Relaxed structures: amorphous Al0.5P0.5O1.71N0.19 on GaN

The learned potential PET-MAD made the insulator by melting and quenching. DFT then relaxed each cell, the stacks only partly.

A periodic stack with two interfaces, and hydrogen caps where the channel is cut (Al21Ga120H18N128O81P21), relaxed in r2SCAN:
389
Lattice="9.5674 5.5237 0 -9.5674 5.5237 0 0 0 47.5204" pbc="T T T"
Ga -3.207 5.463 0.001
Ga -1.568 2.719 0.111
Ga 1.561 2.692 0.129
Ga -0.021 5.544 0.054
Ga -0.007 11.005 0.133
N 4.741 4.586 0.541
N -3.223 1.863 0.632
N -4.806 4.577 0.642
N 7.914 4.606 0.635
N -3.243 7.313 0.649
N 3.183 7.286 0.644
N -0.095 7.391 0.576
N 1.597 10.092 0.627
N -1.572 4.587 0.682
N 1.532 4.561 0.654
N -6.413 7.318 0.656
N 0 1.787 0.773
Ga -3.203 1.85 2.585
Ga -7.957 4.601 2.574
Ga -4.791 4.601 2.568
Ga -1.594 4.606 2.611
Ga 1.588 4.6 2.616
Ga 4.775 4.601 2.551
Ga 7.962 4.603 2.599
Ga -6.376 7.347 2.587
Ga -3.197 7.354 2.587
Ga -0.014 7.376 2.568
Ga 3.196 7.355 2.578
Ga 0.001 1.837 2.667
N 0 0 3.237
N -4.784 2.762 3.237
N -1.595 2.762 3.237
N 1.595 2.762 3.237
N 4.784 2.762 3.237
N -6.378 5.524 3.237
N -3.189 5.524 3.237
N 0 5.524 3.237
N 3.189 5.524 3.237
N 6.378 5.524 3.237
N -1.595 8.286 3.237
N 1.595 8.286 3.237
Ga 0 0 5.194
Ga -4.784 2.762 5.194
Ga -1.595 2.762 5.194
Ga 1.595 2.762 5.194
Ga 4.784 2.762 5.194
Ga -6.378 5.524 5.194
Ga -3.189 5.524 5.194
Ga 0 5.524 5.194
Ga 3.189 5.524 5.194
Ga 6.378 5.524 5.194
Ga -1.595 8.286 5.194
Ga 1.595 8.286 5.194
N -3.189 1.841 5.834
N 0 1.841 5.834
N 3.189 1.841 5.834
N -7.973 4.603 5.834
N -4.784 4.603 5.834
N -1.595 4.603 5.834
N 1.595 4.603 5.834
N 4.784 4.603 5.834
N 7.973 4.603 5.834
N -3.189 7.365 5.834
N 0 7.365 5.834
N 3.189 7.365 5.834
Ga -3.189 1.841 7.791
Ga 0 1.841 7.791
Ga 3.189 1.841 7.791
Ga -7.973 4.603 7.791
Ga -4.784 4.603 7.791
Ga -1.595 4.603 7.791
Ga 1.595 4.603 7.791
Ga 4.784 4.603 7.791
Ga 7.973 4.603 7.791
Ga -3.189 7.365 7.791
Ga 0 7.365 7.791
Ga 3.189 7.365 7.791
N 0 0 8.432
N -4.784 2.762 8.432
N -1.595 2.762 8.432
N 1.595 2.762 8.432
N 4.784 2.762 8.432
N -6.378 5.524 8.432
N -3.189 5.524 8.432
N 0 5.524 8.432
N 3.189 5.524 8.432
N 6.378 5.524 8.432
N -1.595 8.286 8.432
N 1.595 8.286 8.432
Ga 0 0 10.389
Ga -4.784 2.762 10.389
Ga -1.595 2.762 10.389
Ga 1.595 2.762 10.389
Ga 4.784 2.762 10.389
Ga -6.378 5.524 10.389
Ga -3.189 5.524 10.389
Ga 0 5.524 10.389
Ga 3.189 5.524 10.389
Ga 6.378 5.524 10.389
Ga -1.595 8.286 10.389
Ga 1.595 8.286 10.389
N -3.189 1.841 11.029
N 0 1.841 11.029
N 3.189 1.841 11.029
N -7.973 4.603 11.029
N -4.784 4.603 11.029
N -1.595 4.603 11.029
N 1.595 4.603 11.029
N 4.784 4.603 11.029
N 7.973 4.603 11.029
N -3.189 7.365 11.029
N 0 7.365 11.029
N 3.189 7.365 11.029
H -3.189 1.841 12.049
H 0 1.841 12.049
H 3.189 1.841 12.049
H -7.973 4.603 12.049
H -1.595 4.603 12.049
H 4.784 4.603 12.049
H -3.189 7.365 12.049
H 0 7.365 12.049
H 3.189 7.365 12.049
H -3.189 1.841 16.009
H 0 1.841 16.009
H 3.189 1.841 16.009
H -7.973 4.603 16.009
H -1.595 4.603 16.009
H 4.784 4.603 16.009
H -3.189 7.365 16.009
H 0 7.365 16.009
H 3.189 7.365 16.009
N -3.189 1.841 17.029
N 0 1.841 17.029
N 3.189 1.841 17.029
N -7.973 4.603 17.029
N -4.784 4.603 17.029
N -1.595 4.603 17.029
N 1.595 4.603 17.029
N 4.784 4.603 17.029
N 7.973 4.603 17.029
N -3.189 7.365 17.029
N 0 7.365 17.029
N 3.189 7.365 17.029
Ga 0 0 17.669
Ga -4.784 2.762 17.669
Ga -1.595 2.762 17.669
Ga 1.595 2.762 17.669
Ga 4.784 2.762 17.669
Ga -6.378 5.524 17.669
Ga -3.189 5.524 17.669
Ga 0 5.524 17.669
Ga 3.189 5.524 17.669
Ga 6.378 5.524 17.669
Ga -1.595 8.286 17.669
Ga 1.595 8.286 17.669
N 0 0 19.626
N -4.784 2.762 19.626
N -1.595 2.762 19.626
N 1.595 2.762 19.626
N 4.784 2.762 19.626
N -6.378 5.524 19.626
N -3.189 5.524 19.626
N 0 5.524 19.626
N 3.189 5.524 19.626
N 6.378 5.524 19.626
N -1.595 8.286 19.626
N 1.595 8.286 19.626
Ga -3.189 1.841 20.266
Ga 0 1.841 20.266
Ga 3.189 1.841 20.266
Ga -7.973 4.603 20.266
Ga -4.784 4.603 20.266
Ga -1.595 4.603 20.266
Ga 1.595 4.603 20.266
Ga 4.784 4.603 20.266
Ga 7.973 4.603 20.266
Ga -3.189 7.365 20.266
Ga 0 7.365 20.266
Ga 3.189 7.365 20.266
N -3.189 1.841 22.223
N 0 1.841 22.223
N 3.189 1.841 22.223
N -7.973 4.603 22.223
N -4.784 4.603 22.223
N -1.595 4.603 22.223
N 1.595 4.603 22.223
N 4.784 4.603 22.223
N 7.973 4.603 22.223
N -3.189 7.365 22.223
N 0 7.365 22.223
N 3.189 7.365 22.223
Ga 0 0 22.863
Ga -4.784 2.762 22.863
Ga -1.595 2.762 22.863
Ga 1.595 2.762 22.863
Ga 4.784 2.762 22.863
Ga -6.378 5.524 22.863
Ga -3.189 5.524 22.863
Ga 0 5.524 22.863
Ga 3.189 5.524 22.863
Ga 6.378 5.524 22.863
Ga -1.595 8.286 22.863
Ga 1.595 8.286 22.863
N 0 0 24.82
N -4.784 2.762 24.82
N -1.595 2.762 24.82
N 1.595 2.762 24.82
N 4.784 2.762 24.82
N -6.378 5.524 24.82
N -3.189 5.524 24.82
N 0 5.524 24.82
N 3.189 5.524 24.82
N 6.378 5.524 24.82
N -1.595 8.286 24.82
N 1.595 8.286 24.82
Ga -0.011 1.849 25.421
Ga 4.785 4.608 25.409
Ga -6.369 7.355 25.399
Ga -7.96 4.604 25.457
Ga -4.772 4.608 25.465
Ga -1.585 4.608 25.545
Ga 1.594 4.632 25.471
Ga -3.193 7.363 25.482
Ga -0.008 7.372 25.488
Ga 3.202 7.369 25.453
Ga 6.375 7.36 25.483
Ga -1.594 10.124 25.504
N 4.792 4.626 27.282
N -6.391 7.349 27.316
N 0.019 1.902 27.365
N -7.921 4.621 27.415
N -4.734 4.639 27.375
N 6.401 7.344 27.429
N -3.214 7.383 27.424
N -0.015 7.414 27.439
N 3.222 7.381 27.371
N 1.608 4.664 27.496
N -1.54 10.152 27.516
N -1.526 4.62 27.61
Ga 1.647 2.796 27.799
Ga 0.095 0.06 27.989
Ga 4.738 2.809 27.986
Ga -6.32 5.545 28.022
Ga 3.266 5.565 28.034
Ga 1.639 8.294 27.992
Ga -1.601 2.717 28.117
Ga -4.764 2.78 28.073
Ga 6.348 5.498 28.05
Ga -3.179 5.557 28.147
Ga -1.644 8.275 28.14
Ga 0.069 5.647 28.247
O 0.593 0.64 29.747
N 4.068 3.133 29.691
O -4.566 3.085 29.798
O 6.001 4.935 29.781
O 3.612 5.642 29.846
O -5.982 5.772 29.828
O 1.883 8.226 29.795
O -1.511 2.01 29.885
O -3.285 5.622 30.006
O 0.466 6.157 30.041
O -1.916 8.039 29.956
P 4.59 4.545 30.349
Al -4.722 4.616 30.505
P -0.587 1.064 30.645
Al -5.89 7.264 30.821
P 1.153 7.33 30.826
O 8.311 5.328 31.138
Al -2.768 6.901 31.263
Al -1.322 9.117 31.272
O 0.173 8.273 31.536
O 2.296 2.193 31.79
O 4.683 4.426 31.849
O -4.47 7.203 31.818
O -0.11 1.85 31.91
O 2.104 6.804 31.873
O -5.28 4.688 32.116
O -1.922 5.852 32.435
O -2.481 8.555 32.362
P 1.229 1.809 32.808
Al -4.15 8.591 32.93
O -8.122 5.883 33.262
O 4.291 8.122 33.382
P -4.87 4.063 33.475
Al 2.839 7.157 33.452
N -3.359 4.242 33.824
P -2.442 5.519 33.871
N 0.977 2.809 33.984
O -3.124 6.939 34.341
O 1.555 8.144 34.253
O 4.581 3.344 34.353
O -5.759 4.774 34.519
O 3.168 5.899 34.462
Al -7.268 5.482 34.773
N -1.336 5.457 35.061
Al 3.734 4.531 35.198
P 1.56 2.683 35.437
Al -1.806 7.209 35.509
O -0.602 8.457 35.5
P 0.906 8.619 35.515
O 2.399 1.434 35.682
O 1.22 10.075 35.789
O 2.245 3.893 35.994
O 0.321 2.482 36.498
O 4.642 4.764 36.704
Al -1.82 5.052 36.767
O 1.467 7.794 36.782
O -3.327 4.187 36.916
N 3.85 8.751 37.121
O -1.978 6.804 37.263
P 2.59 8.202 37.842
P 0.082 3.028 37.931
P -4.389 3.678 37.872
O -0.578 4.377 37.857
O -3.17 9.148 38.044
P 5.081 4.347 38.056
O -0.716 1.985 38.643
O 1.495 3.21 38.651
O 3.973 3.232 38.672
Al -2.031 7.915 38.669
O 1.908 9.416 38.667
O -3.795 2.523 38.769
O 2.705 7.006 38.77
O -4.663 4.707 39.03
O 5.023 5.492 39.014
O -0.435 8.708 38.96
P 2.731 3.438 39.588
P 0.661 9.452 39.67
O -9.226 5.39 39.913
Al 3.847 6.344 40.064
Al -4.238 3.443 40.22
O -2.473 7.405 40.175
Al -0.655 1.282 40.266
O 2.722 4.775 40.253
O 2.634 2.23 40.577
O 7.361 6.232 40.829
O 3.893 8.15 40.84
O 1.18 8.842 40.983
O -0.049 2.573 41.202
O -2.965 3.762 41.329
O 4.939 5.836 41.445
O -6.55 5.423 41.459
O -4.728 7.152 41.477
P 6.382 5.473 41.707
P -6.16 6.868 41.723
O 6.673 4.003 41.763
Al -3.015 7.631 41.774
Al 2.751 9.18 41.763
O -2.218 6.003 42.237
P -2.776 4.665 42.544
Al -0.04 3.07 42.794
O 2.911 1.826 43.084
O 6.655 6.14 43.189
O -1.598 3.947 43.381
O -4.045 4.638 43.373
O 3.095 8.963 43.452
O -3.27 7.682 43.628
O 1.076 4.096 43.7
O 0.027 1.608 43.762
O 1.732 6.449 43.752
O 4.323 6.506 44.083
O 5.39 4.322 44.179
P 5.62 5.838 44.355
Al -5.312 4.332 44.605
P 1.391 5.277 44.631
Al 2.934 7.601 44.608
P -3.671 8.462 44.838
Al -6.448 7.169 44.883
Al -1.486 4.384 45.149
P 0.008 1.688 45.278
O 0.02 5.405 45.511
N -6.276 5.524 45.504
O 2.514 4.995 45.648
N -4.975 8.024 45.621
O 4.393 8.437 45.65
O 1.502 2.207 45.717
O 6.285 6.096 45.683
O -0.155 0.278 45.828
N -1.042 2.756 45.814
O -2.866 5.16 45.762
O 1.696 7.855 45.79
O -2.479 8.753 45.771
Ga -6.374 5.468 47.35
Ga 3.089 5.469 47.483
Ga 6.342 5.56 47.508
Ga -4.842 8.209 47.492
Ga -1.74 8.306 47.497
Ga 1.591 8.262 47.49
Ga 4.725 8.288 47.457

A periodic stack with two interfaces, and hydrogen caps where the channel is cut (Al21Ga120H18N128O81P21), relaxed in r2SCAN:
389
Lattice="9.5674 5.5237 0 -9.5674 5.5237 0 0 0 46.9922" pbc="T T T"
Ga -1.572 2.775 0.018
Ga 4.801 2.777 0.01
Ga -3.188 5.58 0.013
Ga 1.579 8.285 0.038
Ga 4.767 8.259 0.019
Ga -0.015 0.02 0.113
Ga -1.621 8.309 0.108
Ga -0.016 5.536 0.168
N 4.776 4.65 0.54
N -6.391 7.343 0.52
N -3.198 1.88 0.641
N -7.978 4.612 0.643
N -4.767 4.593 0.602
N -1.632 4.609 0.646
N 0.021 1.87 0.698
N 1.591 4.604 0.746
N 7.942 4.625 0.678
N -3.21 7.381 0.745
N -0.007 7.399 0.669
N 3.176 7.356 0.652
Ga 4.787 4.617 2.546
Ga -6.383 7.361 2.549
Ga -3.191 1.845 2.585
Ga 0.006 1.852 2.616
Ga -7.972 4.607 2.598
Ga -4.778 4.601 2.577
Ga -1.608 4.598 2.603
Ga 1.602 4.599 2.641
Ga 7.96 4.609 2.607
Ga -3.193 7.365 2.639
Ga 0.001 7.376 2.621
Ga 3.189 7.358 2.599
N 0 0 3.237
N -4.784 2.762 3.237
N -1.595 2.762 3.237
N 1.595 2.762 3.237
N 4.784 2.762 3.237
N -6.378 5.524 3.237
N -3.189 5.524 3.237
N 0 5.524 3.237
N 3.189 5.524 3.237
N 6.378 5.524 3.237
N -1.595 8.286 3.237
N 1.595 8.286 3.237
Ga 0 0 5.194
Ga -4.784 2.762 5.194
Ga -1.595 2.762 5.194
Ga 1.595 2.762 5.194
Ga 4.784 2.762 5.194
Ga -6.378 5.524 5.194
Ga -3.189 5.524 5.194
Ga 0 5.524 5.194
Ga 3.189 5.524 5.194
Ga 6.378 5.524 5.194
Ga -1.595 8.286 5.194
Ga 1.595 8.286 5.194
N -3.189 1.841 5.835
N 0 1.841 5.835
N 3.189 1.841 5.835
N -7.973 4.603 5.835
N -4.784 4.603 5.835
N -1.595 4.603 5.835
N 1.595 4.603 5.835
N 4.784 4.603 5.835
N 7.973 4.603 5.835
N -3.189 7.365 5.835
N 0 7.365 5.835
N 3.189 7.365 5.835
Ga -3.189 1.841 7.792
Ga 0 1.841 7.792
Ga 3.189 1.841 7.792
Ga -7.973 4.603 7.792
Ga -4.784 4.603 7.792
Ga -1.595 4.603 7.792
Ga 1.595 4.603 7.792
Ga 4.784 4.603 7.792
Ga 7.973 4.603 7.792
Ga -3.189 7.365 7.792
Ga 0 7.365 7.792
Ga 3.189 7.365 7.792
N 0 0 8.432
N -4.784 2.762 8.432
N -1.595 2.762 8.432
N 1.595 2.762 8.432
N 4.784 2.762 8.432
N -6.378 5.524 8.432
N -3.189 5.524 8.432
N 0 5.524 8.432
N 3.189 5.524 8.432
N 6.378 5.524 8.432
N -1.595 8.286 8.432
N 1.595 8.286 8.432
Ga 0 0 10.389
Ga -4.784 2.762 10.389
Ga -1.595 2.762 10.389
Ga 1.595 2.762 10.389
Ga 4.784 2.762 10.389
Ga -6.378 5.524 10.389
Ga -3.189 5.524 10.389
Ga 0 5.524 10.389
Ga 3.189 5.524 10.389
Ga 6.378 5.524 10.389
Ga -1.595 8.286 10.389
Ga 1.595 8.286 10.389
N -3.189 1.841 11.029
N 0 1.841 11.029
N 3.189 1.841 11.029
N -7.973 4.603 11.029
N -4.784 4.603 11.029
N -1.595 4.603 11.029
N 1.595 4.603 11.029
N 4.784 4.603 11.029
N 7.973 4.603 11.029
N -3.189 7.365 11.029
N 0 7.365 11.029
N 3.189 7.365 11.029
H -3.189 1.841 12.049
H 0 1.841 12.049
H 3.189 1.841 12.049
H -7.973 4.603 12.049
H -1.595 4.603 12.049
H 4.784 4.603 12.049
H -3.189 7.365 12.049
H 0 7.365 12.049
H 3.189 7.365 12.049
H -3.189 1.841 16.009
H 0 1.841 16.009
H 3.189 1.841 16.009
H -7.973 4.603 16.009
H -1.595 4.603 16.009
H 4.784 4.603 16.009
H -3.189 7.365 16.009
H 0 7.365 16.009
H 3.189 7.365 16.009
N -3.189 1.841 17.029
N 0 1.841 17.029
N 3.189 1.841 17.029
N -7.973 4.603 17.029
N -4.784 4.603 17.029
N -1.595 4.603 17.029
N 1.595 4.603 17.029
N 4.784 4.603 17.029
N 7.973 4.603 17.029
N -3.189 7.365 17.029
N 0 7.365 17.029
N 3.189 7.365 17.029
Ga 0 0 17.669
Ga -4.784 2.762 17.669
Ga -1.595 2.762 17.669
Ga 1.595 2.762 17.669
Ga 4.784 2.762 17.669
Ga -6.378 5.524 17.669
Ga -3.189 5.524 17.669
Ga 0 5.524 17.669
Ga 3.189 5.524 17.669
Ga 6.378 5.524 17.669
Ga -1.595 8.286 17.669
Ga 1.595 8.286 17.669
N 0 0 19.626
N -4.784 2.762 19.626
N -1.595 2.762 19.626
N 1.595 2.762 19.626
N 4.784 2.762 19.626
N -6.378 5.524 19.626
N -3.189 5.524 19.626
N 0 5.524 19.626
N 3.189 5.524 19.626
N 6.378 5.524 19.626
N -1.595 8.286 19.626
N 1.595 8.286 19.626
Ga -3.189 1.841 20.266
Ga 0 1.841 20.266
Ga 3.189 1.841 20.266
Ga -7.973 4.603 20.266
Ga -4.784 4.603 20.266
Ga -1.595 4.603 20.266
Ga 1.595 4.603 20.266
Ga 4.784 4.603 20.266
Ga 7.973 4.603 20.266
Ga -3.189 7.365 20.266
Ga 0 7.365 20.266
Ga 3.189 7.365 20.266
N -3.189 1.841 22.223
N 0 1.841 22.223
N 3.189 1.841 22.223
N -7.973 4.603 22.223
N -4.784 4.603 22.223
N -1.595 4.603 22.223
N 1.595 4.603 22.223
N 4.784 4.603 22.223
N 7.973 4.603 22.223
N -3.189 7.365 22.223
N 0 7.365 22.223
N 3.189 7.365 22.223
Ga 0 0 22.863
Ga -4.784 2.762 22.863
Ga -1.595 2.762 22.863
Ga 1.595 2.762 22.863
Ga 4.784 2.762 22.863
Ga -6.378 5.524 22.863
Ga -3.189 5.524 22.863
Ga 0 5.524 22.863
Ga 3.189 5.524 22.863
Ga 6.378 5.524 22.863
Ga -1.595 8.286 22.863
Ga 1.595 8.286 22.863
N 0 0 24.82
N -4.784 2.762 24.82
N -1.595 2.762 24.82
N 1.595 2.762 24.82
N 4.784 2.762 24.82
N -6.378 5.524 24.82
N -3.189 5.524 24.82
N 0 5.524 24.82
N 3.189 5.524 24.82
N 6.378 5.524 24.82
N -1.595 8.286 24.82
N 1.595 8.286 24.82
Ga 0.003 1.844 25.439
Ga 4.775 4.598 25.432
Ga 7.974 4.608 25.442
Ga 0.009 7.365 25.444
Ga -3.182 1.857 25.459
Ga -7.96 4.601 25.474
Ga -4.789 4.615 25.492
Ga -1.591 4.605 25.485
Ga 1.595 4.594 25.515
Ga -6.379 7.362 25.479
Ga -3.196 7.365 25.456
Ga 3.179 7.356 25.482
N -0.005 1.833 27.337
N 4.772 4.598 27.324
N 3.195 1.848 27.397
N -3.166 1.896 27.412
N -7.955 4.594 27.403
N -4.769 4.616 27.445
N 7.955 4.622 27.396
N 3.165 7.33 27.447
N -3.184 7.363 27.392
N 0.016 7.371 27.358
N -1.57 4.615 27.451
N 1.584 4.571 27.535
Ga 6.35 5.554 27.92
Ga -1.601 8.296 27.94
Ga -0.002 0.004 27.974
Ga 4.767 8.285 28.005
Ga 1.573 2.68 28.093
Ga -1.547 2.774 28.086
Ga -3.155 5.54 28.065
Ga 3.218 5.482 28.092
Ga 0.002 5.555 28.085
Ga -4.778 8.264 28.061
Ga 1.593 8.307 28.077
Ga -6.332 5.564 28.218
O -5.139 6.497 29.576
O 5.285 3.385 29.75
O 5.971 5.816 29.714
O 0.04 0.148 29.809
O 1.798 2.033 29.821
O -0.659 2.781 29.764
O -1.331 8.241 29.773
O 4.193 8.478 29.776
O -7.157 5.141 29.906
O 3.556 5.21 29.93
O -2.866 5.81 29.94
O -0.087 5.995 29.932
O 1.203 8.142 29.939
N -2.925 3.264 30.264
P 4.987 4.776 30.344
P -0.119 7.482 30.342
P -8.186 6.181 30.435
P -4.179 6.094 30.674
P -4.381 3.255 30.887
P -1.569 2.783 31
O -4.673 4.742 31.412
O -1.853 1.413 31.638
O -4.077 7.073 31.802
N 5.35 4.754 31.904
O -8.254 6.257 31.92
O 5.073 7.8 32.039
O -0.971 3.658 32.089
Al 6.176 6.379 32.313
P -0.755 7.629 32.475
Al -3.697 8.618 32.553
O -1.913 8.611 32.579
O 1.51 5.313 32.724
O -1.178 6.23 32.854
Al -0.096 4.813 33.052
O 0.392 8.146 33.344
Al 2.622 5.462 34.014
O 6.427 6.415 34.057
O -4.342 8.292 34.137
O 3.966 6.57 34.23
O -7.65 4.669 34.258
O -6.466 6.901 34.325
O 3.036 3.849 34.539
O -0.2 4.523 34.817
Al 0.784 8.988 34.776
P 3.928 2.684 34.943
P 5.279 6.911 34.93
O -4.18 2.9 35.146
P -6.994 5.711 35.187
O 1.648 6.143 35.365
O -5.836 5.02 35.862
P 0.523 5.262 35.946
O -8.044 6.163 36.195
O 5.368 6.22 36.303
O 4.105 2.456 36.383
Al -4.484 4.107 36.376
N 0.144 9.026 36.428
O -3.16 5.292 36.478
O -0.403 6.181 36.724
O 1.102 4.26 36.935
Al 0.85 10.478 37.342
Al -0.608 7.725 37.506
P -3.06 6.007 37.84
Al 5.195 6.838 37.902
N -4.684 3.143 38.02
N -2.371 7.43 37.983
O 9.058 5.795 38.096
O 5.525 4.012 38.225
O -7.444 4.43 38.328
O -4.541 6.056 38.343
O -2.413 1.847 38.475
Al 1.255 3.879 38.607
O -0.043 2.664 38.783
O 3.009 3.626 38.763
O -2.346 4.949 38.782
P -0.936 1.436 38.944
Al -3.145 3.43 39.019
P 4.291 4.398 39.049
N 4.001 5.968 38.959
Al -6.177 3.602 39.085
O 0.132 7.915 39.153
Al -3.111 8.484 39.369
O 1.067 5.146 39.874
Al -5.05 6.216 40
Al 2.581 6.317 40.123
O -1.716 9.213 40.2
O -1.042 1.052 40.41
O -6.4 7.203 40.353
O 2.711 8.033 40.351
O 4.911 3.973 40.46
O -5.725 4.667 40.465
O -3.586 7.112 40.511
P -0.411 8.437 40.502
O -3.405 3.14 40.699
O 0.609 9.31 41.24
O -0.841 7.215 41.388
O 2.837 5.241 41.505
Al 2.416 9.644 41.525
N 1.169 2.602 41.608
Al 1.26 4.427 41.567
P 2.538 1.798 41.751
Al -0.452 1.874 41.845
Al -2.492 6.723 41.818
O -1.29 3.428 41.959
P -2.81 3.612 42.027
Al 4.209 4.308 42.098
O -3.025 5.104 42.24
O -7.287 5.885 42.263
O 3.527 2.693 42.58
O 4.97 5.485 43.046
O -3.455 2.774 43.117
O 3.032 8.902 43.066
O -1.125 0.993 43.185
O 1.007 4.875 43.242
O -3.036 7.61 43.211
Al 5.472 6.84 43.901
P 3.092 8.955 44.568
P -1.362 1.045 44.688
P 1.31 4.742 44.708
P -3.106 7.497 44.715
O 4.345 8.018 45.046
N 6.712 6.088 45.082
O -1.241 2.52 45.201
O 1.47 3.264 45.168
O -6.219 4.83 45.151
O 2.618 5.471 45.156
O -3.144 6.016 45.192
O -4.389 8.214 45.197
O 1.824 8.358 45.191
O -0.242 0.168 45.296
O -1.852 8.198 45.283
O 0.089 5.418 45.359
Ga -6.375 5.465 46.93
Ga 6.41 5.566 46.872
Ga 1.562 2.806 46.977
Ga 3.116 5.523 46.971
